Relaxed structures from a DFT study of these cases:
- an O vacancy with added H near the interface of amorphous Al2O3 on amorphous InGaZn4O7
- an O vacancy near the interface of amorphous Al2O3 on amorphous InGaZn4O7

They can include metastable forms and reference structures, such as a clean host or a free molecule. Learned potentials proposed many of the starting structures, and made any amorphous part.

A periodic cell (Al52Ga11HIn11O154Zn44, charge +2, net moment 1 μB), relaxed in HSE06:
273
Lattice="11 0 0 0 11 0 0 0 25.5228" pbc="T T T"
O 2.187 0.295 0.001
Al 3.628 1.323 0.025
Zn 3.584 4.319 0.083
Zn 0.564 1.327 0.153
O 5.518 3.841 0.166
Zn 2.393 6.845 0.172
O 8.587 7.765 0.195
Al 10.698 4.588 0.33
Zn 5.104 8.639 0.368
Ga 6.656 0.487 0.488
Zn 10.555 7.901 0.481
O 7.009 9.72 0.575
In 7.587 5.841 0.671
O 3.201 8.782 0.739
Zn 8.633 2.287 1.383
O 3 5.594 1.425
O 6.003 7.209 1.422
O 3.965 1.851 1.683
O 10.448 1.55 1.805
O 7.786 3.956 2.04
O 6.88 1.343 2.096
O 10.861 4.476 2.12
In 7.734 8.451 2.126
O 0.808 7.628 2.183
In 5.75 3.18 2.255
Zn 4.46 6.525 2.372
Zn 1.341 5.747 2.525
Zn 2.365 8.863 2.539
O 8.593 6.573 2.571
Zn 10.685 10.893 2.754
Ga 3.061 0.95 3.015
O 9.519 9.364 2.965
O 1.682 10.659 3.035
Zn 0.341 2.785 3.137
O 4.883 4.862 3.279
In 8.954 4.803 3.599
Zn 10.488 7.736 3.63
O 3.775 7.916 3.617
O 6.936 9.584 3.658
Zn 6.319 0.617 3.833
O 2.179 2.413 3.807
O 4.378 0.003 3.868
O 5.544 2.512 4.355
O 1.949 5.466 4.417
Zn 5.253 8.949 4.445
In 3.438 3.87 4.576
Ga 8.65 10.011 4.603
O 10.205 3.366 4.684
O 10.303 0.166 4.776
Zn 5.766 5.713 4.8
O 9.972 6.288 5.011
O 0.905 8.436 5.037
Zn 1.107 10.388 5.027
Zn 2.58 7.313 5.062
O 7.581 4.988 5.239
O 7.686 0.427 5.355
O 6.37 7.366 5.529
Zn 4.256 0.552 5.703
In 0.394 4.813 5.709
Ga 8.145 6.82 5.85
O 8.943 8.608 5.756
Zn 9.441 1.592 5.872
O 4.636 4.633 6.037
In 6.464 3.218 6.154
O 5.065 9.749 6.248
O 2.393 0.096 6.31
O 1.787 3.557 6.663
In 10.706 7.905 6.666
O 3.258 7.721 6.811
Zn 6.665 10.844 6.925
O 5.374 1.457 7.011
Zn 1.57 1.627 7.086
O 8.19 2.428 7.148
Zn 5.614 8.136 7.242
Zn 3.279 9.581 7.349
O 0.583 6.109 7.43
O 10.716 1.475 7.581
O 8.674 6.852 7.671
Zn 4.7 5.145 7.889
O 6.268 4.076 8.143
Zn 2.409 6.796 8.21
O 0.322 9.05 8.263
O 6.834 9.576 8.409
Zn 9.67 2.827 8.544
Ga 1.959 3.879 8.49
Zn 4.285 1.255 8.602
O 5.554 6.763 8.554
Zn 10.908 10.915 8.67
Zn 7.015 2.442 8.821
Zn 7.306 5.664 8.814
O 2.612 2.187 8.865
Zn 10.225 5.666 8.893
O 3.933 10.352 9.005
O 3.149 5.133 9.087
In 8.444 8.486 9.178
O 8.778 4.453 9.327
O 0.435 4.043 9.475
O 2.316 7.747 9.841
O 9.438 10.243 9.831
O 5.717 1.47 9.938
Ga 0.576 8.234 9.987
Zn 5.733 10.223 10.049
O 8.559 2.086 10.14
O 10.108 7.226 10.056
O 1.224 0.127 10.165
O 7.484 7.09 10.416
Zn 5.545 7.309 10.415
In 2.903 9.618 10.736
Ga 8.459 0.423 10.908
In 2.219 1.784 10.948
Zn 3.635 5.142 11.032
Ga 8.422 3.748 11.105
O 4.762 8.847 11.282
Ga 5.439 2.497 11.422
O 6.602 3.942 11.362
Zn 0.412 4.394 11.403
O 7.035 10.499 11.45
O 3.732 3.224 11.486
Zn 10.94 10.559 11.515
O 0.962 8.967 11.691
O 9.64 5.004 11.816
Zn 8.896 6.985 11.775
O 3.427 0.335 11.886
O 4.933 6.169 11.968
O 0.777 2.639 12.224
O 9.631 0.57 12.323
O 1.958 5.249 12.511
O 9.223 8.621 12.734
H 2.342 4.409 12.836
Zn 6.409 5.277 12.828
O 8.452 2.848 12.987
Zn 4.724 7.855 13.013
O 5.639 1.66 13.148
Zn 7.642 9.613 13.051
Ga 10.157 2.127 13.234
Al 4.182 0.518 13.436
Zn 10.977 8.661 13.438
O 7.949 6.178 13.657
Zn 9.56 5.176 13.783
O 2.921 7.614 13.824
Al 1.834 6.271 14.037
O 0.125 6.818 14.126
Zn 1.607 2.429 14.243
Ga 7.1 2.444 14.164
Zn 4.258 3.261 14.197
O 6.312 8.318 14.15
O 0.132 1.208 14.445
O 3.28 1.592 14.422
O 10.618 3.759 14.403
O 6.124 4.059 14.403
O 4.228 9.976 14.366
O 7.145 10.672 14.638
O 1.195 9.639 14.715
Al 2.813 8.97 14.937
Al 7.554 7.298 14.99
Al 5.778 9.746 15.31
Al 0.302 10.93 15.551
O 1.617 5.691 15.713
O 7.824 1.888 15.788
Al 10.94 6.797 15.924
O 9.091 7.719 15.877
Al 8.088 0.167 16.009
O 4.226 5.667 15.998
O 9.656 10.364 15.958
Al 10.879 3.862 16.128
Al 5.867 4.792 16.101
O 1.58 3.159 16.236
O 6.701 6.405 16.223
O 4.569 3.258 16.278
Al 2.957 4.38 16.308
O 5.321 0.127 16.611
O 10.086 5.424 16.589
O 3.114 8.348 16.553
O 6.456 8.906 16.729
O 0.913 0.457 17.03
O 7.404 4.177 16.981
O 0.327 8.181 17.018
Al 9.703 8.939 16.999
Al 4.85 1.748 17.18
O 9.922 2.936 17.231
Al 8.001 2.554 17.521
Al 3.571 6.511 17.485
Al 1.614 1.906 17.553
Al 8.594 5.321 17.592
O 7.743 0.008 17.756
Al 6.449 7.446 17.811
Al 1.887 8.637 17.835
O 3.285 1.489 17.975
O 3.006 4.791 17.998
Al 6.108 10.238 18.028
O 6.2 2.336 18.221
O 5.069 6.5 18.447
O 7.813 6.584 18.553
O 2.43 7.202 18.633
O 9.481 9.412 18.682
O 2.225 10.014 18.841
O 1.12 2.917 18.908
O 8.842 1.892 19.047
Al 10.238 3.069 19.1
O 9.183 4.555 19.132
O 5.948 8.787 19.079
Al 8.956 0.136 19.248
Al 3.351 0.295 19.281
O 5.115 0.132 19.358
Al 2.511 4.166 19.552
Al 5.772 3.09 19.738
O 3.969 3.108 20.114
O 6.474 4.687 20.071
O 1.129 5.28 20.077
Al 5.204 5.911 20.119
O 0.728 8.395 20.131
Al 10 8.493 20.08
Al 8.189 5.612 20.176
O 10.681 0.238 20.261
Al 2.019 6.944 20.341
Al 1.181 10.126 20.432
O 9.327 6.987 20.478
O 3.572 5.571 20.648
Al 5.04 8.628 20.591
O 7.769 10.806 20.557
O 2.448 0.396 20.796
Al 6.128 0.342 20.914
O 10.56 3.014 20.937
O 3.308 8.322 20.973
O 5.931 2.073 21.164
O 5.856 7.147 21.21
Al 0.557 4.367 21.44
Al 10.759 1.415 21.67
O 9.518 9.176 21.651
O 5.3 9.969 21.669
Al 4.292 2.623 21.859
O 2.179 3.773 22.049
O 8.369 5.543 22.037
O 1.828 6.621 22.139
Al 9.018 7.292 22.2
Al 8.423 10.484 22.228
O 0.947 10.061 22.363
O 9.245 1.127 22.518
Al 3.283 5.331 22.523
Al 2.357 0.308 22.583
Al 2.969 8.069 22.735
O 3.971 1.137 22.764
O 4.717 4.08 22.825
O 1.078 1.606 22.939
O 6.841 0.324 22.964
O 10.778 4.817 22.974
O 7.634 7.917 23.034
Al 5.973 7.214 23.109
O 4.202 6.832 23.176
O 10.424 7.488 23.278
O 7.559 3.379 23.41
Al 8.948 4.587 23.358
Al 10.618 9.299 23.387
Al 5.07 10.543 23.389
Al 7.903 1.659 23.533
O 3.256 9.841 23.483
Al 0.79 6.357 23.644
Al 1.65 3.258 23.769
O 8.967 9.947 23.893
Al 6.045 4.209 24.015
O 2.296 5.096 24.108
O 5.759 8.866 24.089
O 6.526 5.872 24.24
O 1.911 7.878 24.183
Al 7.722 8.879 24.567
O 3.011 2.709 24.753
Al 2.114 9.554 24.999
O 5.056 0.393 25.076
O 0.399 3.165 25.093
O 9.085 4.754 25.13
O 0.298 9.536 25.096
O 8.022 1.456 25.253
O 0.377 6.156 25.438

A periodic cell (Al52Ga11HIn11O154Zn44, charge +1), relaxed in HSE06:
273
Lattice="11 0 0 0 11 0 0 0 25.5228" pbc="T T T"
Al 3.638 1.332 0.002
Zn 3.555 4.351 0.028
Zn 0.572 1.325 0.16
O 5.5 3.834 0.166
O 8.594 7.758 0.187
Al 10.711 4.56 0.311
Zn 2.259 6.966 0.365
Zn 10.545 7.881 0.423
Zn 5.112 8.637 0.387
Ga 6.664 0.49 0.505
O 7.037 9.726 0.573
In 7.613 5.829 0.676
O 3.218 8.834 0.764
Zn 8.633 2.295 1.402
O 3.007 5.586 1.404
O 6.037 7.198 1.425
O 3.946 1.845 1.669
O 10.445 1.538 1.8
O 7.773 3.975 2.042
O 6.884 1.351 2.11
O 10.881 4.448 2.093
O 0.884 7.577 2.085
In 7.759 8.447 2.114
In 5.729 3.175 2.243
Zn 4.478 6.503 2.348
Zn 1.368 5.668 2.541
O 8.679 6.577 2.559
Zn 2.368 8.895 2.584
Zn 10.693 10.886 2.773
Ga 3.06 0.944 3.027
O 9.54 9.341 2.962
O 1.67 10.675 3.021
Zn 0.331 2.772 3.14
O 4.874 4.852 3.276
Zn 10.48 7.656 3.5
In 8.929 4.795 3.629
O 3.805 7.903 3.573
O 6.964 9.58 3.633
O 2.172 2.42 3.784
O 4.393 10.996 3.839
Zn 6.305 0.626 3.856
O 5.534 2.524 4.344
O 1.956 5.433 4.421
Zn 5.287 8.925 4.414
In 3.451 3.827 4.577
Ga 8.637 9.987 4.604
O 10.203 3.383 4.663
O 10.264 0.149 4.783
Zn 5.748 5.678 4.812
O 0.921 8.382 4.826
O 9.941 6.297 5.009
Zn 2.599 7.293 4.994
Zn 1.038 10.337 5.104
O 7.563 4.968 5.263
O 7.666 0.404 5.374
O 6.337 7.336 5.51
Zn 4.237 0.426 5.734
In 0.375 4.811 5.701
O 8.9 8.609 5.81
Ga 8.107 6.824 5.872
Zn 9.389 1.478 5.982
O 4.604 4.613 6.055
O 2.378 0.202 6.202
In 6.427 3.183 6.174
O 5.108 9.717 6.182
In 10.753 7.963 6.537
O 1.724 3.544 6.703
O 3.236 7.736 6.752
Zn 6.621 10.777 6.925
O 5.34 1.438 7.015
Zn 1.448 1.613 7.028
O 8.165 2.43 7.177
Zn 5.299 8.082 7.17
O 0.515 6.164 7.37
O 0.691 9.464 7.528
Zn 2.706 9.553 7.451
O 10.659 1.409 7.673
O 8.602 6.801 7.701
Zn 4.621 5.062 7.937
Zn 2.351 6.708 8.068
O 6.196 4.017 8.173
Ga 1.878 3.797 8.545
O 5.493 6.728 8.508
O 6.79 9.627 8.467
Zn 4.184 1.233 8.569
Zn 9.664 2.815 8.591
Zn 0.005 10.779 8.748
Zn 6.973 2.369 8.816
Zn 7.216 5.617 8.798
Zn 10.094 5.672 8.786
O 2.458 2.088 8.946
O 3.798 10.338 8.887
O 3.037 5.112 9.079
In 8.343 8.438 9.129
O 8.688 4.433 9.347
O 0.299 4.06 9.411
O 2.238 7.888 9.562
O 9.461 10.085 9.772
O 5.629 1.464 9.92
O 10.178 7.195 10.023
Zn 5.647 10.241 10.019
O 8.535 2.041 10.166
O 7.44 7.071 10.42
Zn 5.469 7.258 10.363
O 1.082 10.883 10.439
Ga 0.873 7.324 10.549
In 2.821 9.628 10.633
Ga 8.488 0.323 10.805
In 2.094 1.681 11.037
Ga 8.363 3.73 11.103
Zn 3.41 5.13 11.163
O 4.682 8.824 11.17
Ga 5.334 2.512 11.389
O 6.558 3.91 11.408
Zn 0.301 4.427 11.384
O 7.026 10.469 11.377
O 3.624 3.224 11.456
Zn 10.688 9.865 11.598
O 3.511 0.328 11.747
O 1.565 5.943 11.766
Zn 8.835 6.931 11.785
O 9.521 5.007 11.862
O 4.841 6.164 11.947
O 1.091 8.513 11.965
O 0.59 2.656 12.101
O 9.623 0.346 12.255
O 9.242 8.672 12.621
Zn 6.338 5.306 12.812
Zn 4.712 7.918 12.941
Ga 10.113 1.894 13.049
Zn 7.554 9.64 13.007
O 5.601 1.706 13.144
O 8.505 2.835 13.055
Al 1.533 7.185 13.116
Al 4.099 0.634 13.354
O 7.909 6.213 13.662
O 2.979 7.809 13.789
Zn 9.393 4.985 13.868
O 3.035 1.761 14.057
O 6.246 8.385 14.085
Ga 7.063 2.455 14.168
Zn 1.419 2.775 14.21
Zn 4.171 3.333 14.191
Zn 10.268 8.733 14.233
H 2.927 4.419 14.344
O 0.288 7.041 14.316
O 4.188 10.165 14.332
O 6.105 4.093 14.391
O 0 1.416 14.506
O 10.878 4.076 14.476
O 1.066 9.805 14.633
O 7.141 10.68 14.64
Al 2.723 9.194 14.864
Al 7.433 7.356 14.972
Al 5.691 9.831 15.303
Al 0.317 0.118 15.551
O 8.88 8.113 15.692
O 7.828 1.912 15.805
Al 8.072 0.184 16.015
O 9.697 10.475 15.96
Al 5.856 4.803 16.106
Al 0.326 6.736 16.057
O 4.608 3.222 16.237
Al 0.107 4.172 16.224
O 4.216 5.665 16.177
O 6.659 6.439 16.219
O 1.665 3.073 16.269
O 1.484 5.491 16.339
Al 2.964 4.335 16.351
O 9.962 5.714 16.502
O 3.046 8.74 16.47
O 5.359 0.201 16.608
O 6.236 8.892 16.714
O 7.41 4.236 16.963
O 0.322 8.239 17.023
Al 9.705 9.005 16.987
O 0.919 0.477 17.083
Al 4.9 1.788 17.226
O 9.996 3.23 17.221
Al 8.076 2.657 17.466
Al 1.662 1.911 17.595
Al 8.633 5.356 17.588
Al 3.605 6.247 17.739
O 7.75 10.891 17.744
Al 6.417 7.453 17.816
Al 1.941 8.727 17.784
O 3.334 1.491 18.017
Al 6.084 10.216 18.006
O 3.167 4.571 18.147
O 6.27 2.366 18.247
O 7.813 6.609 18.546
O 5.109 6.499 18.583
O 2.459 7.239 18.582
O 9.537 9.419 18.691
O 8.961 1.857 18.874
O 2.238 10.028 18.901
O 1.149 2.878 18.982
Al 10.282 3.116 19.068
O 6.011 8.794 19.109
Al 8.989 0.123 19.21
O 9.17 4.572 19.153
Al 3.38 0.302 19.318
O 5.147 0.131 19.36
Al 2.548 4.074 19.712
Al 5.827 3.068 19.776
O 1.145 5.308 20.048
O 6.515 4.663 20.13
Al 10.034 8.494 20.087
O 4.038 3.024 20.212
Al 8.193 5.638 20.18
Al 5.253 5.875 20.221
O 0.757 8.395 20.172
O 10.71 0.244 20.288
Al 2.019 6.973 20.322
O 9.351 6.993 20.485
Al 1.207 10.137 20.461
Al 5.087 8.599 20.598
O 7.835 10.837 20.557
O 3.607 5.527 20.674
O 2.494 0.391 20.839
Al 6.177 0.303 20.89
O 10.517 3.05 20.925
O 3.359 8.284 20.973
O 6.039 2.034 21.195
O 5.912 7.137 21.253
Al 0.509 4.421 21.408
Al 10.771 1.453 21.653
O 9.546 9.175 21.66
O 5.351 9.948 21.671
Al 4.423 2.555 21.911
O 2.134 3.798 21.959
O 8.374 5.561 22.046
O 1.851 6.631 22.13
Al 9.046 7.298 22.213
Al 8.473 10.5 22.235
O 0.985 10.05 22.392
O 9.274 1.146 22.536
Al 3.284 5.31 22.513
Al 2.383 0.3 22.614
Al 3.007 8.035 22.746
O 4.028 1.097 22.801
O 4.736 4.05 22.842
O 1.104 1.616 22.901
O 6.886 0.29 22.995
O 10.768 4.831 22.963
Al 6.004 7.203 23.136
O 7.664 7.92 23.053
O 4.235 6.789 23.174
O 10.46 7.487 23.285
O 7.563 3.375 23.413
Al 8.949 4.589 23.355
Al 10.652 9.294 23.391
Al 5.105 10.52 23.396
Al 7.921 1.655 23.547
O 3.296 9.806 23.477
Al 1.651 3.249 23.719
Al 0.837 6.345 23.651
O 9.011 9.949 23.903
Al 6.057 4.202 24.036
O 2.277 5.05 24.056
O 5.775 8.846 24.107
O 1.964 7.84 24.214
O 6.556 5.858 24.255
Al 7.744 8.895 24.567
O 3.024 2.71 24.71
Al 2.145 9.547 24.984
O 5.071 0.38 25.089
O 0.403 3.144 25.056
O 9.091 4.732 25.13
O 0.33 9.511 25.098
O 8.025 1.467 25.268
O 2.192 0.307 25.432
O 0.373 6.129 25.416

A periodic cell (Al52Ga11In11O155Zn44), relaxed in r2SCAN:
273
Lattice="11 0 0 0 11 0 0 0 25.5228" pbc="T T T"
Zn 3.506 4.349 0.071
O 8.542 7.735 0.149
Zn 0.537 1.323 0.197
O 5.473 3.887 0.187
Al 10.65 4.554 0.346
Zn 2.188 6.969 0.427
Zn 5.067 8.626 0.377
Ga 6.621 0.474 0.514
Zn 10.476 7.877 0.506
O 6.986 9.704 0.558
In 7.537 5.797 0.7
O 3.184 8.842 0.775
Zn 8.59 2.293 1.426
O 2.965 5.578 1.436
O 5.974 7.194 1.41
O 3.905 1.872 1.643
O 10.403 1.544 1.794
O 6.838 1.351 2.109
O 7.725 3.952 2.067
O 10.835 4.445 2.13
O 0.879 7.581 2.094
In 7.728 8.433 2.119
In 5.671 3.181 2.286
Zn 4.446 6.495 2.385
O 8.619 6.554 2.519
Zn 1.336 5.653 2.606
Zn 2.387 8.883 2.631
Zn 10.693 10.871 2.716
O 9.554 9.319 2.926
Ga 3.058 0.965 3.025
O 1.675 10.681 2.955
Zn 0.318 2.748 3.169
O 4.866 4.867 3.333
In 8.934 4.798 3.626
Zn 10.537 7.696 3.561
O 3.812 7.908 3.615
O 6.979 9.602 3.646
Zn 6.33 0.612 3.844
O 2.15 2.409 3.816
O 4.404 10.97 3.782
O 5.447 2.48 4.404
Zn 5.265 8.989 4.423
O 1.95 5.48 4.459
Ga 8.686 10.033 4.584
O 10.322 0.172 4.727
O 10.188 3.346 4.706
In 3.419 3.849 4.699
Zn 5.763 5.781 4.816
O 0.994 8.441 4.844
O 9.951 6.349 4.981
Zn 1.13 10.404 5.004
Zn 2.643 7.288 5.089
O 7.712 0.468 5.331
O 7.577 5.022 5.274
O 6.402 7.424 5.525
Zn 4.35 0.61 5.654
Zn 9.452 1.62 5.832
In 0.361 4.848 5.761
O 8.972 8.698 5.828
Ga 8.186 6.901 5.865
O 2.479 0.251 6.124
O 4.689 4.693 6.094
In 6.472 3.28 6.161
O 5.083 9.813 6.195
O 1.912 3.599 6.628
In 10.838 8.081 6.598
Zn 1.515 1.7 6.826
O 3.341 7.743 6.827
Zn 6.696 10.815 6.888
O 5.464 1.488 7.052
O 8.235 2.488 7.136
Zn 5.404 8.163 7.183
Zn 2.924 9.647 7.344
O 0.632 6.255 7.399
O 10.758 1.491 7.522
O 8.728 6.888 7.705
O 0.93 9.419 7.686
Zn 4.697 5.147 7.965
O 6.269 4.06 8.242
Zn 2.378 6.881 8.229
Zn 9.759 2.916 8.431
O 6.818 9.641 8.421
Zn 4.263 1.242 8.54
Ga 2.022 3.852 8.484
O 5.629 6.792 8.511
Zn 0.138 10.903 8.59
Zn 7.019 2.331 8.71
Zn 7.322 5.686 8.71
Zn 10.289 5.817 8.823
O 3.883 10.363 8.925
O 2.661 2.203 8.99
O 3.135 5.158 9.132
In 8.409 8.498 9.128
O 8.844 4.567 9.228
O 0.403 4.014 9.328
O 9.531 10.209 9.642
O 5.726 1.472 9.926
O 2.487 7.671 9.95
Zn 5.716 10.263 9.996
O 8.642 2.131 10.098
O 10.4 7.184 10.221
O 1.171 0.043 10.284
Zn 5.598 7.34 10.349
O 7.577 7.1 10.458
Ga 8.517 0.407 10.707
In 2.859 9.661 10.659
Ga 8.486 3.86 10.898
In 2.183 1.754 10.989
Ga 1.046 7.314 10.985
Zn 3.508 5.301 11.114
Zn 0.379 4.342 11.242
O 4.799 8.908 11.184
Zn 10.747 9.999 11.273
O 7.14 10.455 11.336
Ga 5.52 2.539 11.373
O 6.766 3.9 11.489
O 3.865 3.395 11.724
Zn 9.009 6.952 11.807
O 3.502 0.394 11.852
O 9.642 4.928 11.885
O 5.023 6.199 11.93
O 1.57 5.756 11.989
O 1.162 8.868 11.967
O 9.64 0.367 12.199
O 0.703 2.648 12.193
O 9.366 8.693 12.637
Zn 6.546 5.384 12.781
Zn 4.898 7.95 12.873
Ga 10.182 1.854 13.024
Zn 7.76 9.694 12.996
O 5.77 1.651 13.117
Al 4.21 0.684 13.412
O 8.719 2.929 13.433
O 3.068 7.8 13.636
Zn -0.001 8.837 13.621
Zn 4.354 3.516 13.712
O 8.084 6.17 13.715
Al 1.426 5.913 13.802
Zn 9.496 4.794 13.889
O 6.392 8.358 14.092
O 3.316 1.984 14.165
Ga 7.122 2.431 14.235
Zn 1.552 2.646 14.227
O 3.077 6.432 14.244
O 6.126 4.08 14.342
O 0.246 7.072 14.339
O 4.25 10.14 14.332
O 0.519 4.444 14.386
O 0.037 1.492 14.571
O 7.196 10.696 14.634
O 1.25 9.922 14.685
Al 2.815 9.127 14.87
Al 7.566 7.301 15.014
Al 5.793 9.75 15.254
Al 0.323 0.129 15.592
O 7.823 1.898 15.918
Al 8.095 0.187 16.035
O 9.023 7.843 15.96
O 9.693 10.476 15.953
Al 5.899 4.664 16.073
O 4.136 5.164 16.121
O 6.601 6.331 16.128
Al 10.938 6.923 16.073
O 1.948 3.172 16.195
Al 0.511 4.387 16.28
O 5.05 2.905 16.397
O 9.921 5.457 16.354
O 3.08 8.519 16.449
O 1.428 5.906 16.513
O 5.346 0.013 16.616
O 6.4 8.797 16.666
Al 3.512 3.633 16.797
O 7.427 4.147 16.989
Al 9.697 9.069 17.019
O 0.911 0.554 17.106
O 0.308 8.358 17.076
O 10.814 3.203 17.361
Al 3.173 6.109 17.432
Al 5.005 1.498 17.463
Al 8.577 5.359 17.52
Al 1.368 2.118 17.603
Al 7.815 2.538 17.607
Al 6.266 7.323 17.72
Al 1.959 8.671 17.787
O 7.704 10.922 17.767
O 3.283 1.634 17.936
Al 6.097 10.074 17.974
O 3.072 4.471 18.26
O 4.898 6.375 18.341
O 6.303 2.264 18.502
O 7.691 6.551 18.499
O 2.418 7.201 18.62
O 9.073 1.899 18.718
O 9.482 9.469 18.709
O 2.205 10.036 18.855
O 9.152 4.557 19.048
O 5.808 8.71 19.042
Al 10.37 3.177 19.111
O 5.054 0.19 19.225
Al 9.011 0.174 19.225
Al 3.227 0.415 19.261
O 1.26 2.719 19.29
Al 5.779 3.1 19.929
Al 2.501 4.011 19.88
Al 5.117 5.908 20.041
O 6.435 4.706 20.098
O 1.037 5.286 20.054
Al 8.14 5.618 20.125
Al 9.979 8.501 20.07
O 0.697 8.396 20.176
O 10.666 0.272 20.291
O 4.01 2.968 20.296
Al 1.944 6.947 20.325
O 9.276 6.993 20.414
Al 1.171 10.122 20.46
O 7.783 10.907 20.519
Al 4.95 8.601 20.585
O 3.54 5.503 20.686
Al 6.103 0.323 20.796
O 2.46 0.355 20.85
O 10.392 3.093 20.966
O 3.247 8.294 20.992
O 5.789 7.127 21.167
O 6.005 2.014 21.294
Al 0.423 4.447 21.453
O 9.459 9.176 21.618
O 5.284 9.986 21.595
Al 10.717 1.479 21.665
Al 4.376 2.522 22.004
O 2.071 3.813 21.952
O 8.354 5.536 21.992
O 1.781 6.612 22.141
Al 8.993 7.296 22.166
Al 8.403 10.494 22.228
O 0.912 10.046 22.401
O 9.213 1.14 22.529
Al 3.243 5.314 22.534
Al 2.316 0.278 22.639
O 3.962 1.06 22.843
Al 2.93 8.024 22.767
O 1.057 1.632 22.893
O 4.682 4.046 22.864
O 6.843 0.245 23.028
O 10.705 4.833 23.01
O 7.595 7.925 22.981
Al 5.945 7.187 23.081
O 4.179 6.788 23.167
O 10.404 7.484 23.248
O 7.499 3.364 23.405
Al 8.871 4.597 23.367
Al 10.598 9.284 23.425
Al 5.067 10.503 23.385
O 3.245 9.774 23.473
Al 7.863 1.641 23.559
Al 1.605 3.257 23.745
Al 0.774 6.347 23.684
O 8.962 9.927 23.89
Al 6.009 4.21 24.049
O 2.224 5.047 24.069
O 5.721 8.83 24.073
O 6.544 5.859 24.19
O 1.904 7.82 24.243
Al 7.686 8.87 24.543
O 3.015 2.724 24.688
Al 2.097 9.533 25.009
O 5.029 0.363 25.088
O 0.378 3.147 25.087
O 9.03 4.703 25.143
O 0.277 9.494 25.127
O 7.987 1.461 25.279
O 2.144 0.317 25.364
O 0.3 6.131 25.439
Al 3.601 1.329 25.51
